Relaxed structures from a DFT study of Mn on Ta's site in Ta2O5 (C2/c)

They can include metastable forms and reference structures, such as a clean host or a free molecule. Learned potentials proposed many of the starting structures, and made any amorphous part.

A periodic cell (MnO50Ta19, charge -1, atomic moments summing to 2.9 μB), relaxed in HSE06:
70
Lattice="6.4114 -7.3006 0.0282 -7.7548 -2.4335 5.341 -5.068 -7.3006 -5.3974" pbc="T T T"
Ta -0.625 -13.439 -4.136
O -5.273 -6.702 -4.051
Ta -3.623 -11.01 -3.942
Mn -3.54 -6.03 -3.872
O -1.75 -14.947 -3.392
O -1.805 -10.072 -3.369
O 2.168 -11.938 -2.834
O -4.297 -9.505 -2.81
O -0.773 -12.436 -2.59
O -7.189 -10.004 -2.611
O -0.776 -7.56 -2.566
O -3.285 -6.941 -2.068
O -3.296 -11.875 -2.009
O 3.118 -9.399 -2.004
Ta -1.467 -10.98 -1.462
Ta -7.847 -8.508 -1.482
Ta -1.464 -6.073 -1.467
O -6.082 -12.699 -1.358
O 0.323 -10.294 -1.371
O -6.071 -7.817 -1.394
O 0.33 -5.393 -1.357
Ta 2.107 -10.968 -1.291
Ta -4.28 -8.475 -1.304
Ta -4.332 -13.47 -1.185
Ta 2.114 -6.053 -1.215
O -2.432 -14.267 -0.687
O -8.877 -11.827 -0.714
O -2.461 -9.396 -0.702
O 3.976 -6.959 -0.651
O -2.461 -4.524 -0.704
O -4.935 -14.89 -0.055
O -4.961 -9.962 -0.138
O 1.461 -7.555 -0.107
O -4.96 -5.127 -0.141
O 1.449 -2.689 -0.083
O -7.87 -14.336 0.078
O -1.463 -11.912 0.121
O -7.851 -9.466 0.076
O -1.476 -7.033 0.092
O -1.461 -2.165 0.109
O -10.365 -10.037 0.624
O -3.962 -2.779 0.637
O -3.959 -12.491 0.675
O -3.959 -7.62 0.656
O 2.463 -5.206 0.682
Ta -8.592 -10.933 1.205
Ta -2.13 -8.531 1.231
Ta -8.543 -6.109 1.208
Ta -2.125 -3.665 1.226
O -6.779 -11.613 1.295
O -0.338 -9.191 1.323
O -6.756 -6.774 1.32
O -0.35 -4.357 1.32
Ta -5.006 -10.947 1.398
Ta 1.453 -8.53 1.448
Ta -4.984 -6.07 1.432
O -9.561 -7.652 1.941
O -3.131 -10.067 1.989
O -3.132 -5.198 1.992
O -5.614 -9.477 2.571
O 0.785 -7.079 2.605
O -5.624 -4.608 2.587
O -2.132 -7.546 2.78
O -8.545 -5.143 2.772
O -4.625 -6.964 3.345
O -4.614 -2.105 3.337
Ta -2.81 -10.948 3.908
Ta -2.794 -6.057 3.929
O -1.033 -10.253 3.999
Ta -5.672 -3.598 4.157

A periodic cell (MnO50Ta19, charge -2, atomic moments summing to 3.9 μB), relaxed in HSE06:
70
Lattice="6.4114 -7.3006 0.0282 -7.7548 -2.4335 5.341 -5.068 -7.3006 -5.3974" pbc="T T T"
Ta -0.669 -13.45 -4.134
O -5.408 -6.806 -4.053
Ta -3.634 -11.021 -3.93
Mn -3.569 -6.078 -3.881
O -1.781 -14.951 -3.371
O -1.803 -10.082 -3.382
O 2.103 -11.824 -2.813
O -4.302 -9.49 -2.818
O -0.775 -12.436 -2.572
O -7.177 -10.001 -2.602
O -0.783 -7.562 -2.575
O -3.3 -6.929 -2.083
O -3.3 -11.859 -2.019
O 3.134 -9.364 -1.997
Ta -1.468 -10.991 -1.469
Ta -7.849 -8.514 -1.474
Ta -1.468 -6.05 -1.487
O -6.08 -12.697 -1.357
O -6.073 -7.819 -1.376
Ta 2.089 -10.927 -1.285
O 0.297 -10.249 -1.348
Ta -4.281 -8.473 -1.304
O 0.329 -5.392 -1.346
Ta -4.345 -13.5 -1.161
Ta 2.109 -6.056 -1.222
O -2.421 -14.264 -0.674
O -8.846 -11.855 -0.738
O -2.468 -9.386 -0.711
O 3.959 -6.956 -0.661
O -2.466 -4.514 -0.699
O -4.943 -14.908 -0.097
O -4.951 -9.961 -0.137
O 1.46 -7.564 -0.113
O -4.961 -5.108 -0.138
O 1.444 -2.714 -0.092
O -7.874 -14.348 0.08
O -1.453 -11.893 0.127
O -7.83 -9.476 0.08
O -1.477 -7.03 0.076
O -1.458 -2.165 0.104
O -10.288 -10.145 0.574
O -3.956 -7.614 0.645
O -3.948 -12.494 0.676
O 2.421 -5.207 0.667
O -3.949 -2.756 0.693
Ta -8.58 -10.959 1.204
Ta -2.123 -8.526 1.208
Ta -8.527 -6.099 1.223
Ta -2.138 -3.657 1.229
O -6.749 -11.63 1.283
O -0.34 -9.194 1.329
O -6.74 -6.769 1.317
O -0.359 -4.353 1.325
Ta -4.994 -10.948 1.402
Ta -4.973 -6.061 1.425
Ta 1.45 -8.519 1.46
O -3.123 -10.054 1.988
O -9.475 -7.606 1.989
O -3.116 -5.205 1.986
O -5.627 -9.474 2.558
O 0.781 -7.065 2.597
O -5.604 -4.619 2.578
O -2.122 -7.554 2.769
O -8.523 -5.108 2.774
O -4.621 -6.978 3.338
O -4.613 -2.105 3.351
Ta -2.797 -10.933 3.913
Ta -2.782 -6.078 3.927
O -1.012 -10.25 4.01
Ta -5.656 -3.624 4.167

A periodic cell (MnO50Ta19, charge -3, atomic moments summing to 4.8 μB), relaxed in HSE06:
70
Lattice="6.4114 -7.3006 0.0282 -7.7548 -2.4335 5.341 -5.068 -7.3006 -5.3974" pbc="T T T"
Ta -0.699 -13.452 -4.138
O -5.525 -6.93 -4.046
Ta -3.634 -11.004 -3.925
Mn -3.634 -6.136 -3.928
O -1.8 -14.954 -3.36
O -1.779 -10.073 -3.399
O 2.077 -11.817 -2.802
O -4.288 -9.46 -2.83
O -0.762 -12.436 -2.562
O -7.174 -9.987 -2.597
O -0.781 -7.562 -2.571
O -3.263 -11.79 -2.061
O 3.144 -9.366 -1.992
O -3.261 -6.978 -1.89
Ta -1.459 -10.99 -1.472
Ta -7.85 -8.494 -1.471
Ta -1.492 -6.065 -1.468
O -6.095 -12.631 -1.394
Ta 2.09 -10.934 -1.283
O 0.306 -10.231 -1.34
Ta -4.278 -8.485 -1.28
O -6.075 -7.817 -1.345
O 0.325 -5.403 -1.329
Ta -4.37 -13.49 -1.198
Ta 2.095 -6.056 -1.23
O -8.831 -11.858 -0.755
O -2.425 -14.251 -0.681
O -2.459 -9.392 -0.686
O 3.946 -6.952 -0.674
O -2.463 -4.513 -0.683
O -4.999 -14.897 -0.325
O -4.943 -9.985 -0.125
O 1.471 -7.588 -0.137
O -4.955 -5.115 -0.13
O 1.451 -2.709 -0.108
O -7.86 -14.346 0.086
O -1.449 -11.888 0.121
O -7.826 -9.468 0.078
O -1.435 -7.024 0.128
O -1.459 -2.173 0.099
O -10.261 -10.183 0.556
O -3.956 -12.512 0.665
O -3.957 -7.638 0.693
O 2.4 -5.2 0.65
O -3.942 -2.754 0.713
Ta -8.571 -10.954 1.202
Ta -2.113 -8.526 1.211
Ta -8.543 -6.109 1.225
Ta -2.147 -3.651 1.239
O -6.741 -11.642 1.279
O -6.742 -6.765 1.319
O -0.356 -4.33 1.326
Ta -4.988 -10.966 1.418
O -0.336 -9.213 1.351
Ta -4.975 -6.076 1.431
Ta 1.44 -8.501 1.467
O -3.122 -10.059 1.997
O -9.426 -7.585 2.037
O -3.113 -5.21 1.985
O -5.634 -9.476 2.545
O 0.802 -6.99 2.504
O -5.594 -4.619 2.573
O -2.119 -7.563 2.783
O -8.516 -5.084 2.763
O -4.623 -6.975 3.343
O -4.619 -2.091 3.349
Ta -2.788 -10.923 3.92
Ta -2.762 -6.078 3.93
O -1.005 -10.247 4.016
Ta -5.647 -3.621 4.17

A periodic cell (MnO50Ta19, charge -4), relaxed in HSE06:
70
Lattice="6.4114 -7.3006 0.0282 -7.7548 -2.4335 5.341 -5.068 -7.3006 -5.3974" pbc="T T T"
Ta -0.579 -13.485 -4.152
O -5.326 -6.761 -3.988
Ta -3.641 -11.048 -3.913
Mn -3.397 -6.085 -3.67
O -1.75 -14.962 -3.37
O -1.798 -10.086 -3.409
O -4.338 -9.513 -2.834
O 2.195 -11.9 -2.71
O -0.752 -12.438 -2.59
O -7.169 -10.006 -2.615
O -0.786 -7.591 -2.595
O -3.268 -11.823 -2.061
O 3.165 -9.365 -1.977
O -3.359 -7.048 -1.878
Ta -1.67 -6.062 -1.688
Ta -1.46 -10.996 -1.523
Ta -7.868 -8.508 -1.481
O -6.083 -12.695 -1.353
O 0.296 -10.226 -1.391
O -6.102 -7.817 -1.366
O 0.276 -5.434 -1.389
Ta 2.084 -10.918 -1.252
Ta -4.346 -8.562 -1.272
Ta 2.007 -6.025 -1.206
Ta -4.359 -13.543 -1.087
O -2.385 -14.241 -0.697
O -8.826 -11.872 -0.742
O -2.491 -9.431 -0.699
O -2.469 -4.505 -0.693
O 3.988 -6.954 -0.641
O -4.994 -10.009 -0.108
O 1.472 -7.575 -0.105
O -4.972 -5.091 -0.1
O 1.437 -2.71 -0.086
O -4.894 -14.875 -0.048
O -1.494 -7.04 0.039
O -7.849 -14.353 0.084
O -1.407 -11.875 0.093
O -7.802 -9.491 0.069
O -1.442 -2.158 0.091
O -10.246 -10.16 0.587
O -3.915 -12.468 0.676
O -3.996 -7.649 0.689
O 2.401 -5.208 0.65
O -3.94 -2.755 0.71
Ta -2.079 -8.451 1.122
Ta -8.551 -10.977 1.177
Ta -8.466 -6.041 1.211
Ta -2.124 -3.647 1.2
O -6.719 -11.667 1.312
O -0.321 -9.211 1.325
O -6.708 -6.77 1.326
O -0.358 -4.374 1.319
Ta -4.973 -10.953 1.468
Ta 1.445 -8.502 1.49
Ta -4.947 -6.068 1.452
O -9.416 -7.549 1.868
O -3.116 -10.049 2.001
O -3.1 -5.206 1.985
O -5.635 -9.486 2.58
O 0.794 -7.067 2.605
O -5.587 -4.611 2.608
O -2.111 -7.556 2.761
O -8.47 -5.077 2.781
O -4.632 -6.976 3.355
O -4.607 -2.104 3.363
Ta -2.78 -10.886 3.894
Ta -2.763 -6.104 3.913
O -0.994 -10.214 4.033
Ta -5.661 -3.625 4.217

A periodic cell (MnO50Ta19, charge -4, atomic moments summing to 4 μB), relaxed in HSE06:
70
Lattice="6.4114 -7.3006 0.0282 -7.7548 -2.4335 5.341 -5.068 -7.3006 -5.3974" pbc="T T T"
Ta -0.705 -13.444 -4.145
O -5.522 -6.923 -4.052
Ta -3.627 -11 -3.926
Mn -3.631 -6.133 -3.926
O -1.8 -14.945 -3.365
O -1.773 -10.078 -3.396
O 2.076 -11.818 -2.797
O -4.281 -9.461 -2.825
O -0.758 -12.439 -2.562
O -7.18 -9.978 -2.606
O -0.782 -7.568 -2.556
O -3.259 -11.795 -2.051
O 3.141 -9.373 -1.993
O -3.265 -6.983 -1.887
Ta -1.464 -10.991 -1.475
Ta -7.841 -8.503 -1.48
Ta -1.492 -6.071 -1.467
O -6.093 -12.628 -1.385
O -6.074 -7.808 -1.353
Ta 2.089 -10.934 -1.272
O 0.301 -10.237 -1.337
Ta -4.282 -8.489 -1.271
O 0.328 -5.403 -1.33
Ta -4.365 -13.485 -1.202
Ta 2.092 -6.048 -1.216
O -8.832 -11.855 -0.752
O -2.436 -14.251 -0.683
O -2.449 -9.392 -0.687
O 3.957 -6.947 -0.672
O -2.487 -4.521 -0.686
O -5.003 -14.894 -0.322
O -4.947 -9.984 -0.121
O 1.477 -7.581 -0.136
O -4.962 -5.122 -0.13
O 1.45 -2.71 -0.116
O -7.858 -14.342 0.081
O -1.449 -11.89 0.119
O -7.824 -9.471 0.085
O -1.434 -7.021 0.136
O -1.465 -2.174 0.086
O -10.265 -10.181 0.562
O -3.96 -12.512 0.664
O -3.946 -7.637 0.695
O 2.414 -5.208 0.655
O -3.96 -2.756 0.715
Ta -8.571 -10.944 1.198
Ta -2.113 -8.524 1.211
Ta -8.541 -6.111 1.218
Ta -2.136 -3.653 1.22
O -6.74 -11.644 1.29
O -0.336 -9.208 1.342
O -6.746 -6.765 1.324
O -0.351 -4.33 1.333
Ta -4.994 -10.962 1.428
Ta -4.971 -6.074 1.439
Ta 1.446 -8.506 1.466
O -3.127 -10.059 1.991
O -9.43 -7.59 2.035
O -3.122 -5.212 1.987
O -5.629 -9.474 2.547
O 0.791 -6.994 2.505
O -5.601 -4.623 2.568
O -2.11 -7.561 2.787
O -8.521 -5.089 2.756
O -4.614 -6.974 3.347
O -4.617 -2.085 3.341
Ta -2.792 -10.916 3.905
Ta -2.764 -6.071 3.919
O -1.001 -10.262 4.013
Ta -5.638 -3.629 4.165

A periodic cell (MnO50Ta19, atomic moments summing to 3.7 μB), relaxed in HSE06:
70
Lattice="6.4114 -7.3006 0.0282 -7.7548 -2.4335 5.341 -5.068 -7.3006 -5.3974" pbc="T T T"
Ta -0.624 -13.443 -4.122
Ta -3.614 -10.971 -3.988
O -5.277 -6.728 -4.007
Mn -3.528 -6.122 -3.771
O -1.753 -14.938 -3.382
O -1.809 -10.06 -3.374
O 2.169 -11.954 -2.84
O -4.3 -9.49 -2.819
O -0.789 -12.415 -2.59
O -7.194 -10.008 -2.598
O -0.778 -7.56 -2.559
O -3.286 -6.946 -2.061
O -3.306 -11.837 -2.031
O 3.124 -9.406 -2.009
Ta -1.415 -10.935 -1.462
Ta -7.842 -8.515 -1.5
Ta -1.426 -6.07 -1.454
O 0.353 -10.273 -1.354
O -6.079 -7.815 -1.378
Ta -4.251 -13.33 -1.283
O -6.069 -12.757 -1.31
Ta 2.138 -10.981 -1.291
Ta -4.293 -8.505 -1.288
O 0.344 -5.378 -1.349
Ta 2.127 -6.056 -1.21
O -2.529 -14.303 -0.681
O -8.884 -11.82 -0.705
O -2.461 -9.392 -0.706
O -2.454 -4.527 -0.7
O 3.979 -6.957 -0.64
O -4.971 -14.988 -0.09
O -4.966 -9.99 -0.149
O 1.461 -7.55 -0.109
O -4.953 -5.127 -0.144
O 1.436 -2.663 -0.119
O -7.861 -14.35 0.089
O -1.493 -11.933 0.081
O -7.87 -9.462 0.076
O -1.475 -7.037 0.101
O -1.454 -2.168 0.109
O -10.391 -9.998 0.635
O -3.953 -2.774 0.642
O -3.985 -12.526 0.666
O -3.964 -7.624 0.657
O 2.452 -5.184 0.677
Ta -8.565 -10.932 1.201
Ta -2.129 -8.529 1.237
Ta -8.561 -6.113 1.211
Ta -2.12 -3.673 1.229
O -6.779 -11.613 1.315
O -0.336 -9.193 1.324
O -6.766 -6.763 1.304
O -0.341 -4.343 1.334
Ta -4.994 -10.949 1.411
Ta 1.455 -8.54 1.435
Ta -4.986 -6.081 1.425
O -3.14 -10.074 1.982
O -9.564 -7.671 1.959
O -3.126 -5.199 1.999
O -5.614 -9.475 2.568
O 0.786 -7.062 2.598
O -5.623 -4.598 2.573
O -2.138 -7.55 2.788
O -8.55 -5.14 2.762
O -4.622 -6.957 3.348
O -4.622 -2.09 3.33
Ta -2.808 -10.945 3.914
Ta -2.805 -6.066 3.936
O -1.036 -10.243 3.985
Ta -5.672 -3.581 4.121

A periodic cell (MnO50Ta19, charge +1, atomic moments summing to 1.3 μB), relaxed in HSE06:
70
Lattice="6.4114 -7.3006 0.0282 -7.7548 -2.4335 5.341 -5.068 -7.3006 -5.3974" pbc="T T T"
Ta -0.863 -13.342 -4.144
Ta -3.653 -10.91 -3.952
O -5.246 -6.778 -3.981
Mn -3.467 -6.072 -3.791
O -1.777 -14.929 -3.385
O -1.792 -10.074 -3.363
O 2.165 -11.974 -2.839
O -4.297 -9.47 -2.82
O -0.772 -12.437 -2.575
O -7.193 -10 -2.605
O -0.767 -7.564 -2.553
O -3.275 -6.941 -2.067
O -3.283 -11.835 -2.042
O 3.118 -9.413 -2.023
Ta -7.845 -8.528 -1.499
Ta -1.418 -10.889 -1.441
O 0.359 -10.278 -1.358
O -6.075 -7.791 -1.412
Ta -1.427 -6.085 -1.437
O 0.342 -5.373 -1.352
Ta -4.231 -13.321 -1.296
O -6.053 -12.756 -1.312
Ta 2.146 -10.985 -1.287
Ta -4.306 -8.474 -1.264
Ta 2.112 -6.077 -1.272
O -2.536 -14.309 -0.679
O -8.882 -11.83 -0.705
O -2.449 -9.382 -0.704
O 3.961 -6.964 -0.665
O -2.455 -4.53 -0.7
O -4.951 -9.985 -0.162
O -4.97 -15.014 -0.058
O 1.457 -7.535 -0.104
O -4.953 -5.131 -0.142
O 1.443 -2.681 -0.118
O -7.816 -14.37 0.084
O -1.489 -11.932 0.078
O -7.848 -9.459 0.074
O -1.464 -7.034 0.118
O -1.464 -2.172 0.107
O -10.363 -10.019 0.646
O -3.96 -7.626 0.649
O -3.959 -2.779 0.637
O -3.982 -12.536 0.654
O 2.49 -5.199 0.715
Ta -8.569 -10.928 1.206
Ta -8.536 -6.102 1.202
Ta -2.125 -3.669 1.223
O -6.773 -11.627 1.288
O -0.348 -9.213 1.323
Ta -2.137 -8.529 1.256
O -6.756 -6.773 1.302
O -0.342 -4.348 1.343
Ta -4.999 -10.974 1.391
Ta 1.431 -8.553 1.423
Ta -4.984 -6.069 1.432
O -9.567 -7.67 1.948
O -3.144 -10.073 1.983
O -3.128 -5.201 2.007
O -5.642 -9.482 2.527
O 0.781 -7.077 2.606
O -5.633 -4.595 2.573
O -2.131 -7.553 2.801
O -8.545 -5.133 2.755
O -4.623 -2.092 3.332
O -4.621 -6.967 3.357
Ta -2.807 -10.945 3.911
Ta -2.786 -6.059 3.933
O -1.036 -10.24 4.052
Ta -5.66 -3.587 4.125

A periodic cell (MnO50Ta19, charge +2), relaxed in DD-RSH-CAM:
70
Lattice="6.4114 -7.3006 0.0282 -7.7548 -2.4335 5.341 -5.068 -7.3006 -5.3974" pbc="T T T"
O -2.998 -7.055 -4.314
O 0.91 -14.035 -4.17
Ta -1.004 -13.318 -4.184
Mn -4.091 -5.954 -4.233
Ta -3.599 -10.813 -3.956
O -1.753 -10.059 -3.399
O -1.809 -14.921 -3.325
O 2.33 -12.277 -2.979
O -4.266 -9.422 -2.84
O -0.794 -12.421 -2.628
O -7.24 -9.974 -2.621
O -0.788 -7.627 -2.619
O -3.258 -11.789 -2.061
O 3.168 -9.518 -2.027
O -3.23 -7.06 -1.706
Ta -7.872 -8.515 -1.465
Ta -1.494 -6.162 -1.548
O -6.062 -12.721 -1.375
Ta -1.357 -10.919 -1.434
O 0.454 -10.353 -1.431
Ta -4.218 -13.201 -1.282
O -6.1 -7.892 -1.324
Ta 2.075 -6.077 -1.309
O 0.333 -5.482 -1.28
Ta -4.296 -8.518 -1.226
Ta 2.231 -10.879 -1.018
O -2.569 -14.306 -0.672
O -8.919 -11.787 -0.697
O 3.935 -6.982 -0.68
O -2.403 -9.442 -0.648
O -2.445 -4.541 -0.636
O -5.297 -14.853 -0.17
O -4.898 -5.217 -0.224
O -4.892 -10.075 -0.135
O 1.495 -7.539 -0.068
O 1.496 -2.549 -0.09
O -1.413 -11.944 0.032
O -7.936 -14.306 0.066
O -8.036 -9.518 0.088
O -1.474 -2.196 0.108
O -1.402 -7.03 0.192
O -3.945 -12.579 0.638
O -3.996 -2.771 0.631
O -3.968 -7.726 0.718
O 2.415 -5.158 0.668
Ta -8.316 -11.083 1.197
Ta -2.038 -8.47 1.182
O -6.639 -11.738 1.31
O -6.704 -6.772 1.264
Ta -4.93 -6.168 1.349
Ta -8.492 -6.107 1.251
Ta -2.013 -3.695 1.251
O -0.31 -9.245 1.36
O -0.271 -4.317 1.382
Ta -4.826 -10.936 1.46
Ta 1.392 -8.425 1.503
O -3.136 -10.083 2.028
O -3.131 -5.194 2.003
O -9.275 -7.539 2.156
O -5.657 -4.612 2.415
O -5.689 -9.544 2.525
O 0.756 -7.025 2.636
O -8.47 -5.019 2.72
O -2.142 -7.587 2.824
O -4.657 -6.961 3.317
O -4.65 -2.109 3.337
Ta -2.714 -10.912 3.939
Ta -2.767 -6.119 3.865
Ta -5.589 -3.701 3.92
O -0.955 -10.266 4.075

A periodic cell (MnO50Ta19, charge +1, atomic moments summing to 3 μB), relaxed in DD-RSH-CAM:
70
Lattice="6.4114 -7.3006 0.0282 -7.7548 -2.4335 5.341 -5.068 -7.3006 -5.3974" pbc="T T T"
Ta -0.661 -13.415 -4.124
Ta -3.6 -10.96 -3.989
O -5.306 -6.664 -4
Mn -3.613 -5.983 -3.703
O -1.782 -10.057 -3.368
O -1.76 -14.933 -3.343
O 2.132 -11.884 -2.801
O -4.275 -9.475 -2.826
O -0.808 -12.39 -2.607
O -7.221 -10.015 -2.587
O -0.8 -7.562 -2.599
O -3.306 -11.821 -2.049
O 3.144 -9.398 -1.982
O -3.327 -6.919 -2.047
Ta -7.867 -8.524 -1.503
Ta -1.43 -6.081 -1.463
Ta -1.408 -10.935 -1.445
O 0.345 -5.421 -1.352
Ta -4.243 -13.298 -1.297
O -6.068 -12.784 -1.339
O 0.355 -10.279 -1.31
Ta -4.289 -8.511 -1.296
O -6.1 -7.889 -1.334
Ta 2.149 -10.929 -1.219
Ta 2.135 -6.059 -1.226
O -2.564 -14.315 -0.672
O -8.881 -11.84 -0.719
O -2.468 -9.406 -0.709
O -2.45 -4.534 -0.682
O 3.982 -6.968 -0.63
O -4.946 -9.987 -0.131
O 1.482 -7.528 -0.088
O -4.934 -5.132 -0.143
O 1.484 -2.589 -0.072
O -4.955 -14.958 -0.031
O -7.863 -14.35 0.066
O -1.501 -11.955 0.066
O -8.042 -9.49 0.071
O -1.482 -7.055 0.071
O -1.455 -2.182 0.117
O -3.963 -12.508 0.648
O -3.953 -7.645 0.638
O -3.941 -2.761 0.649
O -10.411 -10.005 0.655
O 2.464 -5.162 0.667
Ta -8.461 -11.014 1.223
Ta -2.113 -8.532 1.229
Ta -8.56 -6.113 1.216
Ta -2.115 -3.681 1.243
O -6.711 -11.632 1.323
O -0.325 -9.171 1.31
O -6.77 -6.763 1.272
O -0.322 -4.301 1.331
Ta -4.917 -10.933 1.417
Ta 1.45 -8.508 1.44
Ta -4.975 -6.133 1.375
O -3.119 -10.077 1.985
O -9.608 -7.66 1.967
O -3.133 -5.202 1.992
O -5.652 -4.634 2.494
O -5.596 -9.488 2.578
O 0.793 -7.065 2.615
O -2.142 -7.555 2.764
O -8.567 -5.15 2.754
O -4.628 -6.964 3.327
O -4.642 -2.12 3.315
Ta -2.795 -10.953 3.943
Ta -2.806 -6.081 3.914
O -1.012 -10.302 3.965
Ta -5.649 -3.653 4.001

A periodic cell (MnO50Ta19, atomic moments summing to 2.1 μB), relaxed in DD-RSH-CAM:
70
Lattice="6.4114 -7.3006 0.0282 -7.7548 -2.4335 5.341 -5.068 -7.3006 -5.3974" pbc="T T T"
Ta -0.636 -13.433 -4.118
Ta -3.603 -10.958 -3.998
O -5.29 -6.701 -4.023
Mn -3.536 -6.09 -3.772
O -1.753 -14.926 -3.363
O -1.798 -10.061 -3.37
O 2.175 -11.951 -2.813
O -4.28 -9.491 -2.81
O -0.791 -12.401 -2.603
O -7.205 -10 -2.602
O -0.801 -7.557 -2.575
O -3.297 -6.945 -2.058
O -3.303 -11.833 -2.046
O 3.12 -9.413 -2.008
Ta -1.409 -10.927 -1.462
Ta -7.847 -8.519 -1.5
O -6.079 -7.849 -1.369
Ta -1.433 -6.079 -1.448
Ta -4.237 -13.306 -1.303
O -6.065 -12.786 -1.331
Ta 2.151 -10.979 -1.269
O 0.36 -10.298 -1.329
Ta -4.29 -8.507 -1.287
O 0.345 -5.419 -1.333
Ta 2.134 -6.06 -1.209
O -2.554 -14.309 -0.673
O -8.881 -11.836 -0.711
O -2.456 -9.401 -0.703
O -2.453 -4.533 -0.69
O 3.979 -6.966 -0.633
O -4.952 -15.004 -0.083
O -4.948 -9.975 -0.125
O 1.48 -7.532 -0.082
O -4.938 -5.113 -0.115
O 1.444 -2.669 -0.122
O -7.859 -14.356 0.071
O -1.515 -11.945 0.057
O -7.875 -9.464 0.059
O -1.489 -7.047 0.083
O -1.468 -2.179 0.094
O -10.368 -10.04 0.627
O -3.945 -2.762 0.645
O -3.991 -12.518 0.652
O -3.96 -7.621 0.653
O 2.466 -5.172 0.675
Ta -8.594 -10.92 1.196
Ta -2.145 -8.531 1.244
Ta -8.569 -6.106 1.207
Ta -2.122 -3.669 1.237
O -6.779 -11.586 1.284
O -0.338 -9.157 1.315
O -6.771 -6.731 1.289
O -0.335 -4.301 1.335
Ta -5.009 -10.953 1.412
Ta 1.45 -8.533 1.439
Ta -4.987 -6.077 1.43
O -3.132 -10.071 1.991
O -9.574 -7.669 1.956
O -3.118 -5.194 2.001
O -5.603 -9.492 2.592
O 0.797 -7.064 2.609
O -5.604 -4.61 2.587
O -8.576 -5.145 2.75
O -2.147 -7.55 2.778
O -4.621 -6.967 3.343
O -4.625 -2.098 3.323
Ta -2.815 -10.947 3.918
Ta -2.808 -6.068 3.934
O -1.034 -10.287 3.979
Ta -5.663 -3.587 4.122

A periodic cell (MnO50Ta19, charge -1, atomic moments summing to 2.9 μB), relaxed in DD-RSH-CAM:
70
Lattice="6.4114 -7.3006 0.0282 -7.7548 -2.4335 5.341 -5.068 -7.3006 -5.3974" pbc="T T T"
Ta -0.626 -13.437 -4.136
O -5.285 -6.692 -4.052
Ta -3.617 -11.007 -3.943
Mn -3.528 -6.027 -3.852
O -1.749 -14.934 -3.377
O -1.799 -10.064 -3.372
O 2.178 -11.928 -2.82
O -4.285 -9.508 -2.793
O -0.782 -12.425 -2.611
O -7.197 -9.994 -2.623
O -0.797 -7.555 -2.584
O -3.284 -6.944 -2.059
O -3.293 -11.872 -2.021
O 3.116 -9.403 -2.003
Ta -1.479 -10.982 -1.469
Ta -7.849 -8.505 -1.487
Ta -1.461 -6.074 -1.459
O -6.091 -12.737 -1.36
O 0.323 -10.33 -1.361
O -6.068 -7.847 -1.381
Ta 2.112 -10.961 -1.282
Ta -4.277 -8.482 -1.302
O 0.334 -5.43 -1.349
Ta -4.337 -13.481 -1.181
Ta 2.121 -6.059 -1.21
O -2.437 -14.276 -0.683
O -8.881 -11.836 -0.713
O -2.463 -9.4 -0.697
O -2.464 -4.532 -0.701
O 3.978 -6.965 -0.646
O -4.923 -14.883 -0.055
O -4.949 -9.954 -0.12
O 1.477 -7.543 -0.087
O -4.942 -5.107 -0.117
O 1.458 -2.673 -0.065
O -7.883 -14.345 0.063
O -1.483 -11.925 0.095
O -7.862 -9.477 0.054
O -1.487 -7.04 0.078
O -1.474 -2.173 0.091
O -10.354 -10.034 0.617
O -3.952 -2.764 0.643
O -3.957 -12.486 0.668
O -3.957 -7.612 0.652
O 2.456 -5.19 0.671
Ta -8.592 -10.932 1.2
Ta -2.135 -8.531 1.233
Ta -8.548 -6.103 1.204
Ta -2.13 -3.659 1.231
O -6.773 -11.589 1.282
O -0.336 -9.158 1.319
O -6.757 -6.736 1.301
O -0.349 -4.313 1.317
Ta -5.003 -10.944 1.396
Ta -4.98 -6.07 1.433
Ta 1.458 -8.523 1.453
O -9.556 -7.654 1.944
O -3.127 -10.064 1.99
O -3.129 -5.191 1.996
O -5.601 -9.489 2.589
O 0.795 -7.092 2.623
O -5.608 -4.622 2.608
O -2.146 -7.54 2.765
O -8.567 -5.145 2.757
O -4.628 -6.972 3.338
O -4.618 -2.111 3.332
Ta -2.817 -10.952 3.909
Ta -2.803 -6.06 3.927
O -1.034 -10.296 3.992
Ta -5.667 -3.602 4.154
